Relaxed structures from a DFT study of interstitial H in amorphous In-Ga-Zn oxide (In:Ga:Zn = 2:2:1)

They can include metastable forms and reference structures, such as a clean host or a free molecule. Learned potentials proposed many of the starting structures, and made any amorphous part.

A periodic cell (Ga28HIn28O98Zn14, charge +1), relaxed in HSE06:
169
Lattice="12.8194 0 0 0 12.8194 0 0 0 12.8194" pbc="T T T"
Zn 3.67 11.801 0.132
O 4.968 2.562 0.333
O 10.826 2.076 0.581
In 1.406 9.756 0.649
O 3.466 9.839 0.59
Ga 11.946 5.188 0.696
O 0.45 6.499 0.733
O 10.625 6.5 0.845
O 7.878 7.692 0.826
O 12.264 9.321 0.79
O 5.347 12.653 0.802
Zn 9.073 9.411 1.026
O 8.387 4.135 1.098
In 0.369 0.116 1.179
O 2.512 4.082 1.203
Ga 6.653 11.361 1.155
In 2.499 6.236 1.368
O 11.322 11.866 1.392
In 9.568 0.248 1.507
Ga 11.696 7.788 1.645
O 2.167 11.872 1.631
In 8.814 6.029 1.778
O 3.142 1.611 1.932
O 6.961 1.597 1.901
O 8.376 11.331 1.875
Ga 5.104 1.409 2.049
O 5.798 10.129 2.115
O 11.893 4.291 2.249
O 4.894 7.637 2.237
O 2.137 8.343 2.194
Zn 6.691 8.378 2.301
Ga 4.068 9.275 2.286
Ga 11.408 2.515 2.467
O 10.301 8.852 2.453
O 0.091 1.451 2.676
In 7.262 3.398 2.808
Ga 3.114 3.466 2.856
Zn 11.344 10.546 2.911
Ga 2.829 0.075 2.996
O 9.882 1.542 3.022
O 7.046 5.567 3.17
O 5.014 3.022 3.27
O 3.319 5.49 3.261
O 12.441 7.29 3.316
O 4.611 0.155 3.521
Zn 5.222 6.227 3.5
O 9.778 6.071 3.628
Ga 0.997 8.475 3.67
O 7.82 8.862 3.844
O 0.306 10.176 3.791
Zn 8.272 10.775 3.813
O 3.84 10.095 4.017
In 11.893 5.262 4.156
O 2.474 2.711 4.445
O 8.567 3.712 4.362
In 9.822 8.052 4.378
O 10.115 10.84 4.41
O 11.616 2.989 4.455
O 1.836 12.761 4.482
O 6.875 11.782 4.652
In 0.489 1.631 4.791
Ga 8.166 5.496 4.825
Ga 5.056 11.395 4.828
Ga 2.528 6.099 4.858
In 9.772 2.199 5.033
O 2.196 7.923 4.965
In 4.744 1.872 5.053
O 1.003 5.157 5.089
Ga 0.772 11.402 5.108
O 5.214 7.332 5.166
Ga 3.989 8.758 5.384
O 12.218 12.64 5.355
O 6.795 1.865 5.612
O 8.476 7.058 5.754
In 6.999 8.541 5.836
Ga 10.609 11.91 5.826
Ga 7.413 0.183 5.868
O 9.246 0.355 5.915
O 6.833 4.853 6.039
O 11.11 8.411 5.961
O 11.166 5.483 6.067
O 5.357 9.911 6.125
O 4.656 12.766 6.075
O 3.545 5.332 6.173
In 2.12 3.746 6.379
O 1.403 10.562 6.613
O 0.311 2.696 6.697
Zn 7.565 3.291 6.787
O 8.354 9.88 6.777
O 3.843 2.494 6.856
Zn 11.525 3.82 6.945
O 9.661 3.029 7.006
In 5.364 5.903 6.953
O 3.413 8.382 7.136
Ga 10.061 9.344 7.161
O 10.978 10.93 7.348
O 1.832 0.489 7.374
Ga 1.708 8.912 7.442
H 5.92 12.204 7.405
Ga 3.664 0.633 7.471
In 11.602 6.889 7.456
O 6.821 12.498 7.648
O 6.423 7.541 7.792
Ga 1.801 11.617 8.241
Zn 0.283 1.393 8.276
O 0.365 7.991 8.307
O 11.223 0.849 8.421
O 9.988 7.955 8.431
Zn 7.841 10.799 8.397
O 2.29 4.199 8.462
In 4.908 8.895 8.459
O 3.649 11.891 8.618
O 7.359 2.727 8.669
O 11.938 4.975 8.673
In 9.577 1.982 8.811
Zn 8.111 7.117 8.785
In 4.1 3.272 8.922
O 5.483 4.819 8.891
O 4.756 1.328 8.974
O 1.958 9.894 9.042
Ga 6.718 1.019 9.174
O 6.257 10.16 9.305
In 11.294 11.783 9.288
O 8.629 5.281 9.421
Ga 0.737 4.344 9.46
O 0.568 12.301 9.461
O 8.45 0.447 9.606
O 9.348 10.65 9.611
O 3.935 7.649 9.839
O 0.35 2.603 9.898
Ga 7.093 4.362 9.893
Ga 0.616 9.09 9.963
Ga 4.273 12.498 10.242
In 10.556 5.211 10.301
O 11.907 9.95 10.422
In 10.089 8.758 10.524
O 10.08 3.012 10.606
O 1.35 5.61 10.606
In 3.395 5.796 10.582
O 8.226 7.855 10.625
O 6.053 0.103 10.685
O 11.347 7.072 10.808
O 3.806 3.768 11.028
Zn 1.272 0.003 11.135
Ga 6.084 10.251 11.116
O 4.307 10.827 11.189
In 8.906 11.961 11.226
O 7.121 3.047 11.343
O 10.983 12.451 11.356
O 6.471 5.618 11.469
O 1.462 8.576 11.54
O 3.16 0.456 11.552
In 11.958 2.323 11.567
Zn 0.308 6.872 11.601
In 3.694 8.599 11.69
O 11.792 4.419 11.904
Ga 7.056 7.314 11.905
O 5.784 8.62 11.907
Zn 5.529 4.143 12.203
O 7.281 11.014 12.239
O 9.901 10.058 12.271
In 6.425 1.242 12.38
In 9.019 2.872 12.431
Ga 11.586 10.876 12.368
O 0.578 11.445 12.42
O 0.881 1.516 12.474
O 3.531 6.642 12.487
O 8.483 0.781 12.593
In 2.86 2.46 12.655

A periodic cell (Ga28HIn28O98Zn14, charge -1), relaxed in r2SCAN:
169
Lattice="12.8194 0 0 0 12.8194 0 0 0 12.8194" pbc="T T T"
Zn 3.639 11.824 0.085
O 5.31 2.605 0.412
O 10.889 2.258 0.542
In 1.359 9.772 0.628
O 3.422 9.894 0.61
Ga 11.911 5.225 0.665
O 5.397 12.699 0.653
O 10.529 6.478 0.823
O 0.373 6.585 0.75
O 7.786 7.733 0.896
O 12.207 9.413 0.915
Zn 8.963 9.421 1.027
O 8.113 4.127 1.11
Ga 6.578 11.329 1.136
In 0.276 0.142 1.152
O 2.557 4.124 1.177
In 2.447 6.271 1.433
O 11.16 11.969 1.396
Ga 11.637 7.784 1.62
O 2.128 11.946 1.565
In 9.156 0.327 1.729
O 3.258 1.655 1.826
In 8.718 6.038 1.821
O 8.283 11.255 1.938
Ga 5.281 1.367 1.975
O 11.907 4.352 2.235
O 2.091 8.364 2.22
O 5.706 10.177 2.184
O 7.149 1.381 2.311
O 4.85 7.65 2.293
Ga 3.987 9.28 2.295
Ga 11.453 2.563 2.424
Zn 6.622 8.425 2.374
O 10.219 8.821 2.417
O 0.146 1.517 2.633
Ga 3.187 3.471 2.803
Zn 11.297 10.547 2.804
Ga 2.851 0.13 2.908
O 9.928 1.652 3.016
In 7.279 3.315 3.02
O 5.077 3.03 3.235
O 3.318 5.487 3.284
O 7.043 5.554 3.266
O 12.363 7.311 3.335
O 4.636 0.121 3.392
Zn 5.221 6.221 3.535
O 9.758 6.086 3.644
Ga 0.935 8.484 3.683
O 0.26 10.19 3.75
O 7.774 8.835 3.882
Zn 8.243 10.741 3.894
O 3.762 10.079 4.041
In 11.862 5.269 4.174
O 2.537 2.677 4.381
O 11.675 3.013 4.422
In 9.836 8.106 4.388
O 10.122 10.717 4.4
O 1.842 12.761 4.403
O 8.644 3.736 4.507
O 6.858 11.755 4.676
In 0.51 1.62 4.761
Ga 5.051 11.346 4.8
Ga 8.208 5.533 4.9
Ga 2.499 6.084 4.875
In 4.736 1.835 4.989
O 2.127 7.904 4.984
In 9.879 2.166 5.074
O 0.985 5.118 5.09
Ga 0.776 11.404 5.053
O 5.179 7.304 5.195
O 12.196 12.627 5.292
Ga 3.949 8.735 5.397
O 6.806 1.851 5.495
O 9.248 0.299 5.768
O 8.524 7.092 5.815
Ga 10.602 11.855 5.792
Ga 7.364 0.154 5.938
In 6.972 8.511 5.883
O 4.593 12.75 5.932
O 11.118 8.4 6.008
O 6.846 4.871 6.083
O 3.546 5.291 6.145
O 11.107 5.429 6.089
O 5.318 9.873 6.127
In 2.158 3.674 6.356
Zn 7.613 3.241 6.647
O 1.349 10.521 6.563
O 0.316 2.644 6.675
O 8.346 9.884 6.747
O 3.878 2.433 6.832
O 9.738 2.992 7.033
Zn 11.586 3.808 7.009
In 5.323 5.857 7.009
O 3.358 8.336 7.145
Ga 10.028 9.336 7.195
O 1.808 0.437 7.315
O 10.973 10.918 7.344
Ga 3.663 0.509 7.377
Ga 1.643 8.868 7.42
In 11.537 6.853 7.476
O 7.066 12.58 7.689
O 6.39 7.5 7.806
Ga 1.731 11.566 8.201
Zn 0.298 1.383 8.279
O 0.313 7.935 8.295
Zn 7.761 10.877 8.331
O 11.217 0.82 8.405
O 2.328 4.111 8.389
O 7.377 2.65 8.51
O 9.918 7.96 8.475
In 4.853 8.9 8.463
O 3.597 11.698 8.473
O 12.034 4.986 8.682
In 9.57 1.948 8.837
Zn 8.029 7.123 8.845
O 4.656 1.14 8.905
In 4.08 3.147 8.979
O 5.494 4.744 8.96
O 1.838 9.851 9.027
Ga 6.67 0.895 9.099
O 8.653 5.283 9.277
O 6.346 9.965 9.299
In 11.265 11.766 9.306
Ga 0.891 4.397 9.494
O 0.565 12.325 9.461
Ga 7.202 4.179 9.635
O 9.263 10.703 9.614
O 0.432 2.628 9.851
O 4.012 7.586 9.867
Ga 0.498 9.021 9.948
O 8.364 0.694 9.95
Ga 4.176 12.385 10.091
In 10.578 5.24 10.261
O 11.824 9.952 10.382
H 5.899 2.078 10.463
In 10.023 8.751 10.549
O 6.023 12.425 10.496
O 10.199 3.059 10.564
O 1.614 5.626 10.609
O 8.216 7.691 10.749
O 11.422 7.104 10.776
In 3.829 5.723 10.871
O 3.699 3.617 11.006
Ga 6.034 10.422 11.042
Zn 1.278 0.024 11.135
O 4.138 10.758 11.104
O 7.461 3.503 11.338
In 8.874 11.976 11.29
O 10.938 12.472 11.366
O 3.203 0.44 11.489
In 12.056 2.414 11.533
O 1.375 8.624 11.542
Zn 0.449 6.782 11.557
In 3.621 8.679 11.614
O 11.951 4.526 11.835
O 5.949 5.858 11.825
In 6.333 1.221 11.965
Ga 6.889 7.435 11.995
O 5.719 8.813 11.961
O 9.874 10.032 12.296
O 7.308 10.944 12.289
In 9.101 2.868 12.427
Ga 11.494 10.948 12.441
O 0.498 11.467 12.407
O 0.92 1.521 12.459
In 2.977 2.493 12.624
O 3.358 6.831 12.566
O 8.343 0.86 12.666
Zn 6.275 4.242 12.732

A periodic cell (Ga28HIn28O98Zn14, charge -1), relaxed in HSE06:
169
Lattice="12.8194 0 0 0 12.8194 0 0 0 12.8194" pbc="T T T"
Zn 3.628 11.831 0.1
O 5.324 2.599 0.41
O 10.892 2.304 0.521
In 1.338 9.734 0.599
O 3.386 9.892 0.615
Ga 11.901 5.237 0.676
O 5.403 12.697 0.66
O 0.372 6.581 0.754
O 10.531 6.489 0.852
O 7.787 7.72 0.896
Zn 8.987 9.394 1.038
O 12.207 9.407 0.957
O 8.123 4.127 1.102
Ga 6.58 11.319 1.119
In 0.287 0.142 1.156
O 2.576 4.131 1.174
In 2.428 6.269 1.447
O 11.167 11.975 1.409
O 2.137 11.98 1.566
In 9.114 0.336 1.741
Ga 11.64 7.782 1.655
O 3.263 1.673 1.817
In 8.717 6.028 1.815
O 8.276 11.26 1.93
Ga 5.28 1.372 1.978
O 5.698 10.166 2.143
O 11.91 4.354 2.238
O 2.083 8.363 2.224
O 7.148 1.39 2.313
O 4.843 7.657 2.307
Ga 3.978 9.28 2.294
Ga 11.45 2.565 2.406
Zn 6.614 8.426 2.366
O 10.225 8.818 2.453
O 0.135 1.518 2.624
Ga 3.194 3.472 2.802
Zn 11.303 10.551 2.836
Ga 2.851 0.158 2.913
O 9.939 1.641 2.998
In 7.267 3.326 2.989
O 5.08 3.029 3.242
O 7.037 5.545 3.247
O 3.308 5.487 3.283
O 12.387 7.297 3.345
O 4.631 0.155 3.398
Zn 5.212 6.219 3.529
O 9.747 6.072 3.635
Ga 0.946 8.487 3.692
O 0.264 10.185 3.785
O 7.768 8.831 3.885
Zn 8.235 10.736 3.893
O 3.782 10.07 4.044
In 11.886 5.263 4.171
O 2.532 2.678 4.369
O 11.666 3.012 4.413
In 9.808 8.073 4.394
O 10.109 10.762 4.4
O 1.823 12.775 4.391
O 8.622 3.713 4.482
In 0.499 1.628 4.749
O 6.852 11.757 4.684
Ga 5.055 11.329 4.841
Ga 8.193 5.512 4.874
Ga 2.505 6.077 4.883
In 4.741 1.816 4.987
O 2.143 7.898 4.985
In 9.875 2.174 5.052
O 1 5.106 5.085
Ga 0.779 11.418 5.065
O 5.182 7.286 5.202
O 12.201 12.636 5.303
Ga 3.963 8.722 5.397
O 6.79 1.831 5.514
O 9.25 0.321 5.762
O 8.499 7.066 5.793
Ga 10.601 11.876 5.793
Ga 7.375 0.149 5.943
In 6.968 8.491 5.88
O 4.561 12.739 5.936
O 11.083 8.403 5.995
O 6.851 4.845 6.064
O 11.145 5.455 6.077
O 5.335 9.851 6.111
O 3.546 5.289 6.157
In 2.17 3.66 6.347
Zn 7.619 3.219 6.639
O 1.353 10.541 6.575
O 0.324 2.65 6.655
O 3.882 2.429 6.818
O 8.327 9.848 6.759
O 9.759 2.976 7.02
Zn 11.59 3.822 6.992
In 5.342 5.819 6.987
O 3.371 8.354 7.149
Ga 10.019 9.343 7.191
O 1.809 0.454 7.336
O 10.94 10.931 7.342
Ga 3.664 0.531 7.393
Ga 1.663 8.893 7.42
In 11.551 6.875 7.462
O 7.077 12.573 7.69
O 6.39 7.46 7.801
Ga 1.732 11.586 8.214
Zn 0.288 1.388 8.278
O 0.331 7.945 8.268
Zn 7.737 10.853 8.332
O 11.215 0.803 8.427
O 2.335 4.089 8.38
O 7.416 2.633 8.508
O 9.934 7.96 8.463
In 4.867 8.808 8.491
O 3.582 11.753 8.505
O 12.046 5.006 8.668
In 9.588 1.944 8.836
Zn 8.055 7.112 8.836
O 4.684 1.177 8.913
O 5.533 4.711 8.918
In 4.091 3.166 8.984
O 1.849 9.862 9.024
Ga 6.687 0.89 9.097
O 8.679 5.278 9.257
O 6.3 9.96 9.291
In 11.263 11.751 9.313
Ga 0.899 4.404 9.471
O 0.558 12.317 9.473
Ga 7.234 4.169 9.605
O 9.245 10.689 9.62
O 0.419 2.65 9.848
O 8.378 0.694 9.949
O 3.998 7.566 9.906
Ga 0.503 9.031 9.926
Ga 4.178 12.408 10.11
In 10.589 5.236 10.237
O 11.812 9.926 10.317
H 5.944 2.092 10.503
In 10.025 8.747 10.545
O 6.022 12.431 10.489
O 10.219 3.062 10.555
O 1.607 5.62 10.605
O 8.211 7.69 10.743
O 11.399 7.092 10.773
In 3.792 5.728 10.931
O 3.699 3.629 11.011
Ga 6.023 10.429 11.033
Zn 1.263 0.018 11.149
O 4.138 10.775 11.129
O 7.502 3.564 11.322
In 8.868 11.972 11.273
O 10.914 12.431 11.371
O 3.195 0.455 11.495
In 12.079 2.469 11.544
O 1.365 8.62 11.521
Zn 0.43 6.775 11.553
In 3.627 8.691 11.63
O 11.94 4.557 11.841
O 5.911 5.878 11.857
O 5.721 8.818 11.949
In 6.333 1.197 11.981
Ga 6.885 7.435 11.988
O 9.891 9.998 12.304
O 7.305 10.962 12.268
In 9.103 2.864 12.403
O 0.48 11.452 12.427
O 0.91 1.525 12.46
Ga 11.463 10.972 12.5
In 2.987 2.497 12.627
O 3.323 6.858 12.591
O 8.344 0.87 12.668
Zn 6.287 4.239 12.705

A periodic cell (Ga28HIn28O98Zn14, charge -1), relaxed in r2SCAN:
169
Lattice="12.8194 0 0 0 12.8194 0 0 0 12.8194" pbc="T T T"
Zn 3.721 11.785 0.076
O 4.936 2.686 0.226
O 10.999 1.965 0.627
In 1.434 9.757 0.641
O 3.508 9.823 0.559
Ga 11.993 5.147 0.698
O 0.483 6.476 0.684
O 12.281 9.278 0.739
O 5.366 12.691 0.742
O 10.655 6.459 0.827
O 7.915 7.709 0.893
Zn 9.037 9.449 1.045
O 2.455 4.048 1.144
In 0.376 0.1 1.165
In 2.53 6.193 1.226
Ga 6.65 11.397 1.157
O 8.634 4.068 1.281
O 11.367 11.798 1.419
In 9.61 0.14 1.594
Ga 11.671 7.782 1.619
O 2.188 11.835 1.607
In 8.844 6.028 1.818
O 3.126 1.596 1.875
O 6.93 1.641 1.858
O 8.363 11.272 1.94
Ga 5.077 1.443 1.983
O 2.166 8.315 2.135
O 5.798 10.158 2.136
O 4.918 7.634 2.169
O 11.923 4.262 2.255
Zn 6.705 8.403 2.342
Ga 4.089 9.279 2.267
O 10.295 8.84 2.441
Ga 11.422 2.49 2.508
O 0.108 1.416 2.696
Ga 3.084 3.446 2.792
In 7.278 3.406 2.82
Zn 11.353 10.504 2.922
Ga 2.85 0.056 2.966
O 9.846 1.551 3.021
O 3.315 5.494 3.137
O 4.991 3.049 3.219
O 7.033 5.582 3.2
O 12.439 7.282 3.275
O 4.637 0.144 3.435
Zn 5.199 6.227 3.465
Ga 1.004 8.451 3.598
O 9.799 6.098 3.665
O 0.325 10.156 3.742
O 7.805 8.879 3.884
Zn 8.26 10.795 3.897
O 3.821 10.098 3.995
In 11.833 5.253 4.149
O 2.483 2.683 4.402
O 8.549 3.751 4.413
In 9.816 8.085 4.41
O 10.13 10.776 4.424
O 11.58 2.954 4.464
O 1.85 12.729 4.456
Ga 2.46 6.064 4.715
O 6.859 11.789 4.69
In 0.493 1.6 4.795
Ga 5.044 11.42 4.818
Ga 8.106 5.504 4.899
O 2.178 7.894 4.9
In 4.749 1.915 5.022
O 0.959 5.104 4.992
In 9.7 2.171 5.057
O 5.211 7.38 5.101
Ga 0.784 11.372 5.077
O 12.219 12.594 5.342
Ga 3.941 8.757 5.354
O 6.819 1.878 5.573
O 8.47 7.07 5.785
Ga 10.597 11.886 5.842
O 9.218 0.3 5.875
O 3.537 5.288 5.946
In 6.99 8.576 5.892
O 4.597 0.001 5.964
Ga 7.325 0.16 6.007
O 11.112 8.396 6.01
O 6.774 4.898 6.141
O 11.154 5.448 6.082
O 5.279 9.929 6.158
In 2.143 3.732 6.339
O 1.436 10.533 6.573
O 0.325 2.654 6.675
Zn 7.49 3.295 6.844
O 8.373 9.932 6.761
O 3.885 2.51 6.863
Zn 11.526 3.763 6.921
In 5.222 6.044 6.908
O 9.669 3.034 7.004
O 3.377 8.326 7.1
Ga 10.039 9.332 7.212
O 1.918 0.47 7.396
Ga 1.671 8.874 7.42
O 11.012 10.901 7.355
Ga 3.773 0.586 7.476
In 11.544 6.843 7.501
O 6.911 12.533 7.717
O 6.377 7.65 7.79
Ga 1.85 11.593 8.22
Zn 0.338 1.367 8.259
O 0.338 7.963 8.315
O 11.265 0.852 8.383
O 2.199 4.203 8.386
In 4.837 9.205 8.37
Zn 7.86 10.954 8.373
O 9.913 7.917 8.453
O 3.74 11.736 8.571
O 7.44 2.635 8.663
O 11.859 4.918 8.673
In 9.591 1.979 8.818
O 4.749 5.266 8.762
In 4.096 3.287 8.941
Zn 7.963 7.104 8.855
O 4.695 1.282 9.001
O 1.933 9.873 9.012
Ga 6.816 0.924 9.13
O 6.384 10.13 9.346
In 11.289 11.788 9.286
Ga 0.695 4.332 9.425
O 0.587 12.27 9.432
O 8.543 5.259 9.551
O 9.376 10.625 9.605
O 8.571 0.426 9.711
O 3.901 7.915 9.774
O 0.425 2.571 9.871
Ga 0.639 9.05 9.977
H 5.726 3.679 10.113
In 3.281 5.937 10.108
Ga 4.365 12.481 10.198
Ga 7.18 4.253 10.292
In 10.525 5.146 10.347
O 1.259 5.768 10.406
O 11.924 9.906 10.449
In 10.055 8.738 10.519
O 10.185 2.967 10.619
O 6.124 0.146 10.705
O 8.184 7.84 10.681
O 11.293 7.036 10.817
O 3.478 3.813 10.979
Ga 6.14 10.172 11.135
Zn 1.322 12.751 11.097
O 4.386 10.82 11.172
In 8.931 11.93 11.282
O 11.053 12.437 11.367
O 3.186 0.395 11.502
In 12.018 2.238 11.511
O 7.535 2.937 11.531
Zn 0.252 6.871 11.584
O 1.494 8.531 11.56
O 6.542 5.544 11.736
In 3.742 8.523 11.712
O 11.882 4.368 11.907
Ga 7.073 7.278 12.007
O 5.804 8.582 12.015
Zn 4.952 4.535 12.184
O 3.655 6.407 12.303
O 9.911 10.05 12.287
Ga 11.626 10.817 12.33
O 7.318 10.928 12.291
O 0.914 1.441 12.437
In 6.481 1.371 12.375
O 0.609 11.412 12.396
In 2.842 2.433 12.542
In 9.238 2.766 12.604
O 8.543 0.668 12.717

A periodic cell (Ga28HIn28O98Zn14, charge -1), relaxed in HSE06:
169
Lattice="12.8194 0 0 0 12.8194 0 0 0 12.8194" pbc="T T T"
O 7.056 5.783 0.083
Zn 3.689 11.793 0.083
O 5.069 2.674 0.226
O 3.469 9.819 0.543
O 10.98 1.97 0.583
In 1.402 9.712 0.588
Ga 11.905 5.212 0.709
O 0.46 6.459 0.664
O 12.252 9.272 0.702
O 5.362 12.688 0.738
O 10.571 6.502 0.845
O 8.009 8.011 1.047
In 0.382 0.122 1.128
O 2.473 4.024 1.104
Zn 9.139 9.592 1.123
In 2.497 6.149 1.2
Ga 6.642 11.39 1.154
O 8.774 3.921 1.363
O 11.355 11.821 1.403
In 9.608 0.172 1.576
Ga 11.609 7.816 1.626
O 2.178 11.864 1.585
In 8.638 5.985 1.655
O 3.171 1.596 1.813
O 6.957 1.583 1.898
O 8.348 11.335 1.944
Ga 5.107 1.432 1.995
O 2.143 8.325 2.121
O 5.744 10.21 2.142
O 11.921 4.268 2.23
O 4.945 7.676 2.248
Ga 4.05 9.275 2.257
Zn 6.692 8.496 2.425
Ga 11.379 2.512 2.462
O 10.36 8.929 2.522
O 0.04 1.403 2.658
Ga 3.091 3.424 2.751
Ga 2.857 0.075 2.934
In 7.38 3.307 2.867
O 9.829 1.555 3.016
Zn 11.391 10.579 2.989
O 3.292 5.48 3.102
O 4.978 3.008 3.229
O 7.005 5.459 3.194
O 12.425 7.273 3.247
O 4.629 0.156 3.438
Zn 5.197 6.185 3.437
O 9.695 6.065 3.551
Ga 0.993 8.442 3.585
O 0.345 10.153 3.772
Zn 8.285 10.822 3.925
O 7.813 8.92 3.952
O 3.828 10.064 4.017
In 11.79 5.262 4.1
O 2.392 2.677 4.314
O 11.555 2.964 4.428
In 9.772 8.009 4.356
O 10.136 10.905 4.431
O 1.839 12.738 4.41
O 8.538 3.687 4.519
In 0.457 1.583 4.728
Ga 2.444 6.045 4.683
O 6.852 11.781 4.71
Ga 8.088 5.481 4.846
Ga 5.055 11.344 4.848
O 2.178 7.87 4.875
In 4.75 1.839 4.994
O 0.92 5.12 4.95
In 9.755 2.144 5.072
O 5.209 7.309 5.125
Ga 0.821 11.377 5.089
Ga 3.954 8.698 5.349
O 12.248 12.592 5.361
O 6.783 1.845 5.606
O 8.46 7.027 5.751
O 9.228 0.324 5.907
O 3.502 5.243 5.912
In 6.983 8.504 5.904
Ga 10.624 11.92 5.886
Ga 7.337 0.147 6.008
O 11.119 5.45 6.036
O 11.042 8.373 5.963
O 4.593 12.749 5.962
O 6.772 4.889 6.125
In 2.076 3.697 6.221
O 5.298 9.851 6.161
O 0.257 2.62 6.609
O 1.432 10.511 6.579
O 3.795 2.427 6.761
Zn 7.519 3.284 6.771
O 8.329 9.884 6.776
Zn 11.514 3.79 6.901
In 5.192 5.938 6.901
O 9.63 2.991 7.076
O 3.372 8.286 7.094
Ga 10.007 9.316 7.174
O 1.868 0.422 7.366
Ga 3.719 0.532 7.43
Ga 1.678 8.85 7.413
O 10.992 10.864 7.355
In 11.511 6.853 7.45
O 6.979 12.567 7.738
O 6.382 7.538 7.802
Zn 0.321 1.353 8.21
O 2.106 4.095 8.247
Ga 1.822 11.559 8.229
O 11.264 0.735 8.297
O 0.307 7.955 8.263
In 4.873 8.997 8.393
Zn 7.794 10.899 8.355
O 9.904 7.931 8.454
O 11.862 4.962 8.634
O 3.677 11.764 8.583
O 7.141 2.781 8.684
O 4.752 5.087 8.739
In 9.711 1.915 8.833
In 3.936 3.204 8.817
O 4.684 1.272 8.929
Zn 7.979 7.093 8.903
O 1.914 9.831 9.007
Ga 6.729 0.962 9.103
O 6.323 10.086 9.33
In 11.325 11.722 9.282
Ga 0.703 4.343 9.361
O 0.59 12.255 9.446
O 8.62 5.253 9.502
O 9.322 10.672 9.6
O 8.478 0.638 9.799
O 0.286 2.601 9.805
O 3.944 7.767 9.799
Ga 0.593 9.008 9.938
Ga 7.263 4.111 9.98
Ga 4.307 12.48 10.184
In 10.559 5.193 10.319
In 3.444 5.766 10.331
O 1.357 5.687 10.394
O 11.896 9.897 10.407
In 10.05 8.747 10.53
O 10.157 2.991 10.613
H 6.037 4.928 10.629
O 6.066 0.145 10.663
O 3.491 3.648 10.832
O 11.342 7.064 10.789
O 8.219 7.785 10.757
Ga 6.105 10.216 11.12
Zn 1.309 12.785 11.105
O 4.347 10.823 11.165
In 8.932 11.965 11.236
O 11.027 12.423 11.322
O 3.186 0.415 11.501
Zn 0.325 6.805 11.549
O 1.463 8.535 11.514
In 12.055 2.344 11.555
O 7.394 3.047 11.551
In 3.717 8.546 11.67
O 11.817 4.426 11.915
O 5.802 8.613 11.975
Ga 7.183 7.472 12.232
O 7.283 11.021 12.248
O 3.577 6.538 12.334
O 9.9 10.086 12.266
Ga 11.607 10.843 12.337
In 6.5 1.256 12.355
O 0.934 1.483 12.415
O 0.591 11.416 12.393
In 2.948 2.491 12.495
In 9.209 2.773 12.543
Zn 5.982 4.298 12.471
O 8.548 0.706 12.681
